Relaxed surfaces of Ca7Ni13 (Pmna)

Miller indices refer to the conventional cell with roughly a = 5.0 Å, b = 35.0 Å, c = 7.2 Å. A slab's termination, or an adsorbate's site, needn't be the most stable one. Unless it was free, the lattice is the bulk crystal's, which may come from another functional.

A (010) slab (28 Ca and 52 Ni atoms, net moment 5.8 μB), relaxed in r2SCAN with the first 58 atoms held:
80
Lattice="5.0089 0 0 0 7.1713 0 0 0 48.1457" pbc="T T F"
Ca 2.504 4.338 12.443
Ca 0 6.419 12.443
Ni 1.252 1.793 12.979
Ni 3.757 1.793 12.979
Ni 0 3.604 13.996
Ni 2.504 7.153 13.996
Ni 1.252 5.378 15.135
Ni 3.757 5.378 15.135
Ca 0 0.832 15.278
Ca 2.504 2.753 15.278
Ni 0 3.601 16.493
Ni 2.504 7.156 16.493
Ca 2.504 4.502 17.741
Ca 0 6.255 17.741
Ni 1.252 1.793 17.754
Ni 3.757 1.793 17.754
Ni 2.504 0 18.998
Ni 0 3.586 18.998
Ca 0 0.894 20.253
Ca 2.504 2.692 20.253
Ni 1.252 5.378 20.254
Ni 3.757 5.378 20.254
Ni 2.504 0.002 21.51
Ni 0 3.583 21.51
Ni 1.252 1.793 22.769
Ni 3.757 1.793 22.769
Ca 2.504 4.481 22.767
Ca 0 6.276 22.767
Ni 0 3.587 24.025
Ni 2.504 7.17 24.025
Ca 0 0.895 25.282
Ca 2.504 2.691 25.282
Ni 1.252 5.378 25.282
Ni 3.757 5.378 25.282
Ni 2.504 0 26.539
Ni 0 3.586 26.539
Ni 1.252 1.793 27.797
Ni 3.757 1.793 27.797
Ca 2.504 4.48 27.797
Ca 0 6.277 27.797
Ni 2.504 0.002 29.054
Ni 0 3.584 29.054
Ca 0 0.895 30.312
Ca 2.504 2.69 30.312
Ni 1.252 5.378 30.31
Ni 3.757 5.378 30.31
Ni 0 3.588 31.569
Ni 2.504 7.169 31.569
Ni 1.252 1.793 32.825
Ni 3.757 1.793 32.825
Ca 2.504 4.479 32.826
Ca 0 6.278 32.826
Ni 2.504 0 34.081
Ni 0 3.585 34.081
Ca 0 0.916 35.338
Ca 2.504 2.67 35.338
Ni 1.252 5.378 35.325
Ni 3.757 5.378 35.325
Ca 0 4.094 7.415
Ca 2.504 6.663 7.415
Ni 1.252 1.793 8.251
Ni 3.757 1.793 8.251
Ni 2.504 3.604 9.009
Ni 0 7.153 9.009
Ni 1.252 5.378 9.816
Ni 3.757 5.378 9.816
Ca 2.504 0.682 10.581
Ca 0 2.904 10.581
Ni 2.504 0.013 36.584
Ni 0 3.573 36.584
Ca 2.504 4.437 37.785
Ca 0 6.32 37.785
Ni 1.252 1.793 37.99
Ni 3.757 1.793 37.99
Ni 2.504 0.026 39.077
Ni 0 3.56 39.077
Ni 1.252 5.378 40.081
Ni 3.757 5.378 40.081
Ca 0 0.62 40.62
Ca 2.504 2.966 40.62
